Relaxed structures: C2 Ni5Ge3(100) on P-3m1 BaMg2Sb2(10-11)

3 cells of Ni5Ge3(100) on 3 of BaMg2Sb2(10-11), with [011] along [2-1-1-3]; the film is strained by +3.6% and +0.7% in the plane and −1.9% along its normal. The learned potential PET-MAD placed the film on the substrate, for up to three pairs of terminations. DFT then relaxed up to 6 Å on each side of the interface, with the rest of the substrate held and the rest of the film rigid, and the same atoms of each slab alone.

The interface (18 Ba, 54 Ge, 36 Mg, 90 Ni and 36 Sb atoms), relaxed in r2SCAN+rVV10:
234
Lattice="2.3879 9.1385 0 -14.3277 0 0 0 0 48" pbc="T T F"
Mg -11.938 4.942 7.173
Mg -7.162 4.942 7.173
Mg -2.386 4.942 7.173
Sb -9.549 6.345 7.531
Sb -4.773 6.345 7.531
Sb 0.003 6.345 7.531
Ba -11.937 8.935 7.756
Ba -7.161 8.935 7.756
Ba -2.385 8.935 7.756
Sb -11.938 2.319 8.008
Sb -7.162 2.319 8.008
Sb -2.386 2.319 8.008
Mg -9.549 3.673 8.909
Mg -4.773 3.673 8.909
Mg 0.003 3.673 8.909
Mg -9.549 6.783 10.398
Mg -4.773 6.783 10.398
Mg 0.003 6.783 10.398
Sb -11.94 8.212 11.209
Sb -7.164 8.212 11.209
Sb -2.388 8.212 11.209
Ba -11.94 1.651 11.476
Ba -7.164 1.651 11.476
Ba -2.388 1.651 11.476
Sb -9.552 4.226 11.715
Sb -4.776 4.226 11.715
Sb 0 4.226 11.715
Mg -11.94 5.632 12.547
Mg -7.164 5.632 12.547
Mg -2.388 5.632 12.547
Mg -11.94 8.68 14.093
Mg -7.164 8.68 14.093
Mg -2.388 8.68 14.093
Sb -11.94 0.948 14.925
Sb -7.164 0.948 14.925
Sb -2.388 0.948 14.925
Ba -9.552 3.523 15.164
Ba -4.776 3.523 15.164
Ba 0 3.523 15.164
Sb -11.94 6.098 15.403
Sb -7.164 6.098 15.403
Sb -2.388 6.098 15.403
Mg -9.552 7.504 16.236
Mg -4.776 7.504 16.236
Mg 0 7.504 16.236
Mg -11.94 1.413 17.781
Mg -7.164 1.413 17.781
Mg -2.388 1.413 17.781
Sb -9.552 2.82 18.613
Sb -4.776 2.82 18.613
Sb 0 2.82 18.613
Ba -11.94 5.395 18.852
Ba -7.164 5.395 18.852
Ba -2.388 5.395 18.852
Sb -9.552 7.97 19.092
Sb -4.776 7.97 19.092
Sb 0 7.97 19.092
Mg -9.552 0.237 19.924
Mg -4.776 0.237 19.924
Mg 0 0.237 19.924
Mg -9.552 3.285 21.469
Mg -4.776 3.285 21.469
Mg 0 3.285 21.469
Sb -11.94 4.692 22.302
Sb -7.164 4.692 22.302
Sb -2.388 4.692 22.302
Ba -4.769 7.285 22.475
Ba -0.003 7.255 22.544
Ba -9.556 7.233 22.64
Sb -9.504 0.679 22.739
Sb -0.035 0.658 22.707
Sb -4.766 0.691 22.755
Mg -11.939 1.998 23.327
Mg -2.394 2.082 23.483
Mg -7.119 2.104 23.557
Mg -2.322 5.322 25.063
Mg -11.973 5.151 25.211
Mg -7.093 5.322 25.343
Sb -4.7 6.913 25.855
Sb 0.012 6.53 26.041
Sb -12.071 2.352 26.074
Ba -9.578 0.027 26.211
Ba 2.223 9.088 26.154
Ba -4.731 0.134 26.28
Sb -2.44 2.713 26.307
Sb -7.038 2.652 26.419
Sb -9.669 6.574 26.407
Mg -9.663 3.641 26.661
Mg 0.078 3.861 27.204
Mg -4.279 4.553 27.246
Ni -4.761 8.046 28.299
Ni -11.727 1.187 28.375
Ni -0.532 7.066 28.431
Ni -1.527 2.101 28.531
Ni -6.247 3.902 28.526
Ni -10.306 5.282 28.512
Ni -7.362 1.677 28.832
Ni -10.309 7.848 28.842
Ni -4.009 2.44 28.925
Ni 1.46 5.598 28.916
Ge -2.829 6.855 28.933
Ge -11.755 3.481 29.004
Ni -1.767 4.746 28.98
Ge -6.19 6.321 28.978
Ge -2.918 0.273 29.082
Ge -13.891 0.832 29.147
Ni -7.225 8.486 29.083
Ge -8.474 3.851 29.174
Ni -5.372 0.16 29.673
Ni 1.369 8.021 29.71
Ni -9.832 1.838 29.767
Ni 0.184 3.316 29.793
Ni -4.275 4.898 29.783
Ni -8.517 6.323 29.763
Ge -7.988 0.205 30.466
Ge -5.725 2.546 30.478
Ge -0.187 5.643 30.539
Ge -11.247 6.4 30.47
Ge -8.913 8.798 30.525
Ge -2.496 3.273 30.567
Ni -12.238 1.874 30.706
Ni -6.709 4.791 30.721
Ni -4.378 7.332 30.658
Ni -1.121 7.811 30.677
Ni -1.195 1.25 30.777
Ni -10.06 4.296 30.769
Ni -3.785 1.286 31.289
Ni -8 2.539 31.291
Ni -12.571 4.445 31.329
Ni -2.496 5.629 31.339
Ni -11.189 8.675 31.315
Ni -6.937 7.369 31.353
Ge -4.848 5.531 32.046
Ge 0.76 8.5 32.031
Ge -2.822 8.567 32.038
Ge -10.338 2.409 32.064
Ge 0.37 2.522 32.081
Ge -8.426 5.561 32.056
Ni -11.795 0.572 32.744
Ni -2.009 2.398 32.743
Ni -6.199 3.558 32.728
Ni -10.774 5.515 32.713
Ni -5.157 8.486 32.702
Ni -0.676 6.648 32.762
Ge -7.566 1.644 33.443
Ge -4.32 2.29 33.402
Ge 1.25 5.369 33.414
Ge -7.502 8.405 33.394
Ni -0.003 0.659 33.546
Ni -8.759 3.705 33.546
Ge -2.003 4.699 33.457
Ni -3.187 6.751 33.546
Ge -10.751 7.764 33.462
Ni -3.294 0.183 33.551
Ni -12.05 3.229 33.551
Ni -6.478 6.276 33.551
Ni -5.768 0.106 34.277
Ni -10.143 1.628 34.279
Ni -0.196 3.152 34.277
Ni -4.571 4.674 34.279
Ni -8.951 6.198 34.277
Ni 1.001 7.72 34.279
Ni -8.239 0.038 35.004
Ni -5.968 2.599 35.007
Ni -2.667 3.084 35.004
Ni -0.396 5.645 35.007
Ni -11.423 6.131 35.004
Ni -9.152 8.691 35.007
Ge -12.707 1.627 35.108
Ge -7.135 4.673 35.108
Ge -1.563 7.719 35.108
Ge -1.626 0.957 35.165
Ge -10.382 4.004 35.165
Ge -4.81 7.05 35.165
Ni -8.486 2.61 35.834
Ni -2.914 5.656 35.834
Ni -11.67 8.702 35.834
Ni -4.034 0.936 35.854
Ni -12.79 3.983 35.854
Ni -7.218 7.029 35.854
Ge -9.856 0.615 36.516
Ge -6.396 0.829 36.475
Ge -4.284 3.661 36.516
Ge -0.824 3.875 36.475
Ge 1.288 6.707 36.516
Ge -9.58 6.922 36.475
Ni -12.202 0.738 37.149
Ni -6.63 3.784 37.149
Ni -1.058 6.83 37.149
Ni -2.365 2.121 37.299
Ni -11.121 5.168 37.299
Ni -5.549 8.214 37.299
Ge -0.232 0.566 37.911
Ge -8.987 3.612 37.911
Ge -3.416 6.658 37.911
Ge -12.254 3.014 37.988
Ge -6.682 6.06 37.988
Ge -1.11 9.106 37.988
Ni -7.702 1.627 38.188
Ni -4.961 2.087 38.184
Ni -2.13 4.673 38.188
Ni 0.611 5.133 38.184
Ni -10.886 7.719 38.188
Ni -8.145 8.179 38.184
Ni -10.29 1.625 38.569
Ni -0.316 2.827 38.566
Ni -4.718 4.672 38.569
Ni -9.072 5.873 38.566
Ni 0.854 7.718 38.569
Ni -3.5 8.92 38.566
Ni -12.517 0.946 39.544
Ni -1.873 1.063 39.537
Ni -6.945 3.992 39.544
Ni -10.628 4.11 39.537
Ni -1.373 7.038 39.544
Ni -5.056 7.156 39.537
Ge -3.186 3.003 39.634
Ge -11.941 6.049 39.634
Ge -6.37 9.096 39.634
Ni -4.242 0.599 40.227
Ge -6.328 1.817 40.166
Ni -12.998 3.645 40.227
Ge -0.756 4.863 40.166
Ni -7.426 6.691 40.227
Ge -9.512 7.91 40.166
Ni -8.729 2.385 40.339
Ni -3.157 5.431 40.339
Ni -11.913 8.477 40.339
Ge -0.002 1.751 40.776
Ge -8.757 4.797 40.776
Ge -3.186 7.843 40.776
Ge -11.056 2.237 40.851
Ge -5.484 5.283 40.851
Ge 0.087 8.329 40.851

The strained slab of C2 Ni5Ge3(100) alone (54 Ge and 90 Ni atoms), relaxed in r2SCAN+rVV10:
144
Lattice="2.3879 9.1385 0 -14.3277 0 0 0 0 25.6" pbc="T T F"
Ni -11.671 0.896 6.637
Ni -6.099 3.942 6.637
Ni -0.528 6.989 6.638
Ni -1.641 2.2 6.657
Ni -10.397 5.245 6.657
Ni -4.825 8.291 6.658
Ge -2.992 0.293 6.975
Ge -13.993 0.814 6.972
Ge -11.749 3.339 6.974
Ge -8.421 3.86 6.971
Ge -6.177 6.385 6.975
Ge -2.849 6.906 6.972
Ni -7.268 1.731 7.092
Ni -4.109 2.458 7.1
Ni -1.697 4.777 7.092
Ni -12.865 5.503 7.1
Ni -10.452 7.824 7.092
Ni -7.294 8.55 7.1
Ni -5.327 0.225 7.773
Ni -9.793 1.945 7.773
Ni 0.244 3.271 7.774
Ni -4.222 4.992 7.773
Ni -8.512 6.317 7.773
Ni 1.351 8.037 7.773
Ge -8.099 0.246 8.612
Ge -2.527 3.292 8.612
Ge -11.282 6.338 8.612
Ge -5.756 2.591 8.658
Ge -0.184 5.638 8.658
Ge -8.94 8.684 8.658
Ni -1.114 1.276 8.804
Ni -12.235 1.819 8.763
Ni -9.868 4.323 8.804
Ni -6.664 4.864 8.763
Ni -4.297 7.37 8.804
Ni -1.091 7.911 8.763
Ni -3.753 1.299 9.411
Ni -8.054 2.603 9.44
Ni -12.508 4.344 9.411
Ni -2.482 5.65 9.44
Ni -6.936 7.39 9.411
Ni -11.238 8.696 9.439
Ge -10.393 2.488 10.101
Ge 0.385 2.522 10.131
Ge -4.821 5.534 10.101
Ge -8.371 5.569 10.131
Ge -2.799 8.616 10.131
Ge 0.752 8.58 10.101
Ni -11.781 0.577 10.821
Ni -1.976 2.433 10.789
Ni -6.209 3.623 10.82
Ni -10.732 5.479 10.789
Ni -0.637 6.669 10.82
Ni -5.16 8.525 10.789
Ge -7.562 1.675 11.541
Ge -4.304 2.33 11.48
Ge -1.99 4.721 11.541
Ge 1.268 5.376 11.48
Ge -10.745 7.767 11.541
Ge -7.488 8.422 11.48
Ni -3.281 0.206 11.633
Ni 0.011 0.682 11.627
Ni -12.036 3.252 11.633
Ni -8.745 3.728 11.627
Ni -6.465 6.298 11.633
Ni -3.173 6.774 11.627
Ni -5.754 0.129 12.358
Ni -10.129 1.651 12.36
Ni -0.182 3.175 12.358
Ni -4.558 4.697 12.36
Ni -8.938 6.221 12.358
Ni 1.014 7.743 12.36
Ni -8.226 0.061 13.086
Ni -5.954 2.622 13.088
Ni -2.654 3.107 13.086
Ni -0.383 5.668 13.088
Ni -11.409 6.153 13.086
Ni -9.138 8.714 13.088
Ge -1.613 0.98 13.246
Ge -12.693 1.65 13.19
Ge -10.368 4.026 13.246
Ge -7.121 4.696 13.19
Ge -4.797 7.073 13.246
Ge -1.549 7.742 13.19
Ni -4.021 0.959 13.935
Ni -8.472 2.633 13.915
Ni -12.777 4.005 13.935
Ni -2.9 5.679 13.915
Ni -7.205 7.052 13.935
Ni -11.656 8.725 13.915
Ge -9.843 0.638 14.597
Ge -6.382 0.852 14.556
Ge -4.271 3.684 14.597
Ge -0.811 3.898 14.556
Ge 1.301 6.73 14.597
Ge -9.566 6.944 14.556
Ni -12.188 0.761 15.23
Ni -6.616 3.807 15.23
Ni -1.044 6.853 15.23
Ni -2.352 2.144 15.381
Ni -11.108 5.19 15.381
Ni -5.536 8.236 15.381
Ge -0.218 0.589 15.993
Ge -8.974 3.635 15.993
Ge -3.402 6.681 15.993
Ge -12.241 3.037 16.07
Ge -6.669 6.083 16.07
Ge -1.097 9.129 16.07
Ni -7.689 1.649 16.269
Ni -4.947 2.11 16.265
Ni -2.117 4.695 16.269
Ni 0.624 5.156 16.265
Ni -10.873 7.742 16.269
Ni -8.132 8.202 16.265
Ni -0.303 2.85 16.647
Ni -9.059 5.896 16.647
Ni -3.487 8.942 16.647
Ni -10.277 1.648 16.65
Ni -4.705 4.694 16.65
Ni 0.867 7.741 16.65
Ni -12.503 0.968 17.625
Ni -1.859 1.086 17.618
Ni -6.931 4.014 17.625
Ni -10.615 4.133 17.618
Ni -1.359 7.061 17.625
Ni -5.043 7.179 17.618
Ge -3.172 3.026 17.715
Ge -11.928 6.072 17.715
Ge -6.356 9.118 17.715
Ge -6.314 1.84 18.248
Ge -0.742 4.886 18.248
Ge -9.498 7.932 18.248
Ni -4.228 0.622 18.308
Ni -12.984 3.668 18.308
Ni -7.412 6.714 18.308
Ni -8.716 2.408 18.42
Ni -3.144 5.454 18.42
Ni -11.899 8.5 18.42
Ge 0.012 1.774 18.857
Ge -11.043 2.26 18.933
Ge -8.744 4.82 18.857
Ge -5.471 5.306 18.933
Ge -3.172 7.866 18.857
Ge 0.101 8.352 18.933

The interface (18 Ba, 54 Ge, 36 Mg, 90 Ni and 36 Sb atoms), relaxed in r2SCAN+rVV10:
234
Lattice="2.3879 9.1385 0 -14.3277 0 0 0 0 48" pbc="T T F"
Mg -11.938 4.942 6.852
Mg -7.162 4.942 6.852
Mg -2.386 4.942 6.852
Sb -9.549 6.345 7.21
Sb -4.773 6.345 7.21
Sb 0.003 6.345 7.21
Ba -11.937 8.935 7.435
Ba -7.161 8.935 7.435
Ba -2.385 8.935 7.435
Sb -11.938 2.319 7.687
Sb -7.162 2.319 7.687
Sb -2.386 2.319 7.687
Mg -9.549 3.673 8.588
Mg -4.773 3.673 8.588
Mg 0.003 3.673 8.588
Mg -9.549 6.783 10.077
Mg -4.773 6.783 10.077
Mg 0.003 6.783 10.077
Sb -11.94 8.212 10.887
Sb -7.164 8.212 10.887
Sb -2.388 8.212 10.887
Ba -11.94 1.651 11.155
Ba -7.164 1.651 11.155
Ba -2.388 1.651 11.155
Sb -9.552 4.226 11.394
Sb -4.776 4.226 11.394
Sb 0 4.226 11.394
Mg -11.94 5.632 12.226
Mg -7.164 5.632 12.226
Mg -2.388 5.632 12.226
Mg -11.94 8.68 13.772
Mg -7.164 8.68 13.772
Mg -2.388 8.68 13.772
Sb -11.94 0.948 14.604
Sb -7.164 0.948 14.604
Sb -2.388 0.948 14.604
Ba -9.552 3.523 14.843
Ba -4.776 3.523 14.843
Ba 0 3.523 14.843
Sb -11.94 6.098 15.082
Sb -7.164 6.098 15.082
Sb -2.388 6.098 15.082
Mg -9.552 7.504 15.915
Mg -4.776 7.504 15.915
Mg 0 7.504 15.915
Mg -11.94 1.413 17.46
Mg -7.164 1.413 17.46
Mg -2.388 1.413 17.46
Sb -9.552 2.82 18.292
Sb -4.776 2.82 18.292
Sb 0 2.82 18.292
Ba -11.94 5.395 18.531
Ba -7.164 5.395 18.531
Ba -2.388 5.395 18.531
Sb -9.552 7.97 18.77
Sb -4.776 7.97 18.77
Sb 0 7.97 18.77
Mg -9.552 0.237 19.603
Mg -4.776 0.237 19.603
Mg 0 0.237 19.603
Mg -9.552 3.285 21.148
Mg -4.776 3.285 21.148
Mg 0 3.285 21.148
Sb -11.94 4.692 21.98
Sb -7.164 4.692 21.98
Sb -2.388 4.692 21.98
Ba -9.537 7.316 22.126
Ba 0.012 7.282 22.14
Ba -4.8 7.256 22.347
Sb -4.775 0.695 22.433
Sb -9.564 0.695 22.508
Sb 0.062 0.719 22.48
Mg -7.176 2.067 23.189
Mg -2.351 2.059 23.168
Mg -11.884 2.15 23.342
Mg -12.107 5.148 24.721
Mg -7.084 5.092 24.804
Mg -2.414 5.083 25.006
Sb -9.588 6.445 25.343
Sb -0.05 6.644 25.403
Ba -2.387 8.963 25.842
Ba 0.001 0.02 25.996
Sb -7.164 2.489 26.011
Sb -4.89 6.393 25.983
Sb -2.563 2.361 26.065
Sb -11.993 2.799 26.328
Ba -7.399 9.131 26.369
Mg -9.42 3.982 26.873
Mg -4.863 3.655 27.408
Mg 1.056 5.708 27.671
Ge -9.794 6.745 27.93
Ge -1.186 3.404 28.046
Ge -6.85 0.217 28.105
Ni -5.58 7.168 28.422
Ni -2.562 1.207 28.537
Ni -7.249 2.758 28.588
Ni -11.417 3.971 28.651
Ni -1.499 5.712 28.764
Ni -10.326 8.827 28.863
Ge -1.366 8.233 29.119
Ge -7.088 5.237 29.189
Ge -3.799 5.896 29.228
Ni -5.04 1.084 29.319
Ge -12.705 2.08 29.263
Ge -9.512 2.654 29.332
Ge 1.64 8.835 29.254
Ni -2.968 3.727 29.437
Ni -11.594 6.718 29.357
Ni -8.086 7.427 29.386
Ni -8.586 0.539 29.461
Ni 0.487 4.138 29.484
Ni -9.49 5.173 29.725
Ni -5.392 3.64 30.104
Ni 0.282 6.706 30.134
Ni -10.937 0.699 30.177
Ni -0.959 2.162 30.157
Ni -4.202 8.258 30.25
Ni -5.546 6.202 30.808
Ni -2.35 0.115 30.873
Ge -6.783 1.51 30.865
Ge -3.596 2.139 30.92
Ni -7.803 3.653 30.878
Ge -12.267 5.186 30.91
Ni -2.146 6.82 30.88
Ni -13.388 0.622 30.993
Ni -11.039 3.197 30.985
Ge -1.253 4.553 30.989
Ge -9.916 7.561 30.966
Ge -6.72 8.254 31.115
Ni -4.859 0.148 31.683
Ni -9.16 1.497 31.724
Ni 0.724 3.16 31.712
Ni -3.624 4.575 31.701
Ni -8.079 6.191 31.655
Ni -12.29 7.564 31.665
Ge -5.956 4.449 32.336
Ge -0.744 1.287 32.396
Ge -11.515 1.373 32.383
Ge -9.445 4.335 32.356
Ge -3.84 7.304 32.392
Ge -0.329 7.482 32.368
Ni -3.054 1.195 33.054
Ni -7.306 2.499 33.056
Ni -11.801 4.248 33.073
Ni -1.769 5.57 33.079
Ni -6.193 7.171 33.092
Ni -10.514 8.575 33.108
Ge -5.423 1.148 33.742
Ge 0.149 4.194 33.742
Ge -8.607 7.24 33.742
Ge -8.673 0.474 33.785
Ge -3.101 3.52 33.785
Ge -11.857 6.566 33.785
Ni -13.137 2.066 33.898
Ni -9.846 2.542 33.892
Ni -7.565 5.112 33.898
Ni -4.274 5.588 33.892
Ni -1.994 8.159 33.898
Ni 1.298 8.634 33.892
Ni -11.23 0.465 34.625
Ni -1.283 1.989 34.623
Ni -5.658 3.511 34.625
Ni -10.039 5.035 34.623
Ni -0.086 6.557 34.625
Ni -4.467 8.081 34.623
Ni -7.055 1.435 35.353
Ni -3.755 1.921 35.35
Ni -1.483 4.482 35.353
Ni -12.51 4.967 35.35
Ni -10.239 7.528 35.353
Ni -6.939 8.014 35.35
Ge -13.794 0.464 35.455
Ge -11.469 2.841 35.511
Ge -8.222 3.51 35.455
Ge -5.897 5.887 35.511
Ge -2.65 6.556 35.455
Ge -0.326 8.933 35.511
Ni -9.568 1.505 36.192
Ni 0.483 2.796 36.164
Ni -3.996 4.551 36.192
Ni -8.273 5.843 36.164
Ni 1.576 7.597 36.192
Ni -2.701 8.889 36.164
Ge -1.882 2.68 36.807
Ge -10.638 5.726 36.807
Ge -5.066 8.772 36.807
Ge -5.374 2.667 36.87
Ge 0.198 5.713 36.87
Ge -8.557 8.76 36.87
Ni -3.318 0.81 37.591
Ni -7.744 2.586 37.565
Ni -12.074 3.856 37.591
Ni -2.172 5.632 37.565
Ni -6.502 6.902 37.591
Ni -10.928 8.678 37.565
Ni -5.917 0.895 38.235
Ni -0.345 3.941 38.235
Ni -9.101 6.987 38.235
Ge -13.356 1.903 38.299
Ge -10.099 2.501 38.32
Ge -7.785 4.949 38.299
Ge -4.527 5.547 38.32
Ge -2.213 7.995 38.299
Ge 1.045 8.593 38.32
Ni -9.021 0.299 38.357
Ni -3.45 3.345 38.357
Ni -12.205 6.391 38.357
Ni -1.571 1.772 39.018
Ni -10.326 4.819 39.018
Ni -4.754 7.865 39.018
Ni -11.468 0.354 39.091
Ni -5.896 3.401 39.091
Ni -0.324 6.447 39.091
Ni -13.798 0.366 39.904
Ni -11.839 2.801 39.946
Ni -8.226 3.413 39.904
Ni -6.267 5.848 39.946
Ni -2.654 6.459 39.904
Ni -0.696 8.894 39.946
Ge -7.37 1.239 40.047
Ge -4.264 1.859 40.039
Ge -1.798 4.285 40.047
Ge -13.02 4.905 40.039
Ge -10.553 7.331 40.047
Ge -7.448 7.951 40.039
Ni -9.703 1.435 40.434
Ni -4.131 4.481 40.434
Ni 1.441 7.528 40.434
Ni 0.019 2.83 40.465
Ni -8.736 5.876 40.465
Ni -3.165 8.922 40.465
Ge -1.307 0.716 41.176
Ge -10.063 3.762 41.176
Ge -4.491 6.808 41.176

The strained slab of C2 Ni5Ge3(100) alone (54 Ge and 90 Ni atoms), relaxed in r2SCAN+rVV10:
144
Lattice="2.3879 9.1385 0 -14.3277 0 0 0 0 26.88" pbc="T T F"
Ge -6.804 0.196 6.839
Ge -1.232 3.244 6.837
Ge -9.986 6.294 6.837
Ni -2.549 1.18 7.603
Ni -7.132 2.562 7.632
Ni -11.306 4.225 7.604
Ni -1.559 5.611 7.63
Ni -5.733 7.27 7.603
Ni -10.316 8.658 7.632
Ge -12.597 2.154 8.013
Ge -9.468 2.755 8.016
Ge -7.025 5.201 8.014
Ge -3.895 5.802 8.016
Ge -1.449 8.245 8.009
Ge 1.675 8.847 8.015
Ni -8.54 0.616 8.244
Ni -5.047 1.155 8.173
Ni -2.964 3.664 8.246
Ni 0.524 4.205 8.173
Ni -11.72 6.709 8.246
Ni -8.229 7.255 8.173
Ni -5.36 3.659 8.95
Ni -10.933 0.615 8.95
Ni -0.911 2.176 9.002
Ni -9.662 5.221 8.997
Ni 0.212 6.705 8.95
Ni -4.099 8.269 9.005
Ni -13.359 0.646 9.71
Ni -7.786 3.692 9.71
Ni -2.215 6.741 9.707
Ni -2.224 0.086 9.793
Ge -6.783 1.465 9.76
Ge -3.554 2.111 9.775
Ni -10.978 3.133 9.795
Ge -1.211 4.512 9.76
Ge -12.309 5.157 9.776
Ni -5.407 6.177 9.794
Ge -9.967 7.557 9.76
Ge -6.736 8.204 9.778
Ni -4.808 0.123 10.493
Ni -9.158 1.459 10.523
Ni 0.764 3.169 10.493
Ni -3.586 4.505 10.524
Ni -7.992 6.216 10.493
Ni -12.342 7.552 10.524
Ge -11.501 1.344 11.185
Ge -0.652 1.263 11.237
Ge -9.408 4.31 11.237
Ge -5.928 4.389 11.185
Ge -3.835 7.354 11.238
Ge -0.357 7.436 11.185
Ni -3.026 1.184 11.895
Ni -7.304 2.479 11.881
Ni -11.782 4.23 11.896
Ni -1.732 5.527 11.88
Ni -6.21 7.276 11.896
Ni -10.487 8.571 11.88
Ge -8.656 0.47 12.609
Ge -5.407 1.144 12.566
Ge -3.085 3.516 12.609
Ge 0.165 4.19 12.566
Ge -11.84 6.562 12.609
Ge -8.591 7.236 12.566
Ni -13.121 2.062 12.721
Ni -9.83 2.538 12.716
Ni -7.549 5.108 12.721
Ni -4.258 5.584 12.716
Ni -1.977 8.154 12.721
Ni 1.314 8.63 12.716
Ni -11.214 0.461 13.449
Ni -1.267 1.984 13.447
Ni -5.642 3.507 13.449
Ni -10.023 5.03 13.447
Ni -0.07 6.553 13.449
Ni -4.451 8.077 13.447
Ni -7.039 1.431 14.177
Ni -3.738 1.917 14.174
Ni -1.467 4.477 14.177
Ni -12.494 4.963 14.174
Ni -10.223 7.524 14.177
Ni -6.922 8.009 14.174
Ge -13.778 0.459 14.278
Ge -11.453 2.836 14.335
Ge -8.206 3.506 14.278
Ge -5.881 5.882 14.335
Ge -2.634 6.552 14.278
Ge -0.309 8.928 14.335
Ni -9.551 1.5 15.015
Ni 0.499 2.792 14.988
Ni -3.98 4.547 15.015
Ni -8.256 5.838 14.988
Ni 1.592 7.593 15.015
Ni -2.684 8.884 14.988
Ge -1.866 2.675 15.631
Ge -10.622 5.721 15.631
Ge -5.05 8.768 15.631
Ge -5.357 2.663 15.694
Ge 0.214 5.709 15.694
Ge -8.541 8.755 15.694
Ni -3.302 0.806 16.415
Ni -7.728 2.582 16.389
Ni -12.058 3.852 16.415
Ni -2.156 5.628 16.389
Ni -6.486 6.898 16.415
Ni -10.912 8.674 16.389
Ni -5.901 0.891 17.059
Ge -13.34 1.899 17.123
Ge -10.083 2.497 17.144
Ni -0.329 3.937 17.059
Ge -7.768 4.945 17.123
Ge -4.511 5.543 17.144
Ni -9.085 6.983 17.059
Ge -2.196 7.991 17.123
Ge 1.061 8.589 17.144
Ni -9.005 0.295 17.181
Ni -3.433 3.341 17.181
Ni -12.189 6.387 17.181
Ni -1.554 1.768 17.842
Ni -10.31 4.814 17.842
Ni -4.738 7.86 17.842
Ni -11.452 0.35 17.915
Ni -5.88 3.396 17.915
Ni -0.308 6.442 17.915
Ni -13.782 0.362 18.728
Ni -8.21 3.408 18.728
Ni -2.638 6.454 18.728
Ni -11.823 2.797 18.77
Ni -6.251 5.843 18.77
Ni -0.679 8.889 18.77
Ge -7.353 1.235 18.871
Ge -4.248 1.855 18.862
Ge -1.782 4.281 18.871
Ge -13.004 4.901 18.862
Ge -10.537 7.327 18.871
Ge -7.432 7.947 18.862
Ni -9.686 1.431 19.258
Ni 0.036 2.825 19.289
Ni -4.115 4.477 19.258
Ni -8.72 5.872 19.289
Ni 1.457 7.523 19.258
Ni -3.148 8.918 19.289
Ge -1.291 0.712 20
Ge -10.047 3.758 20
Ge -4.475 6.804 20
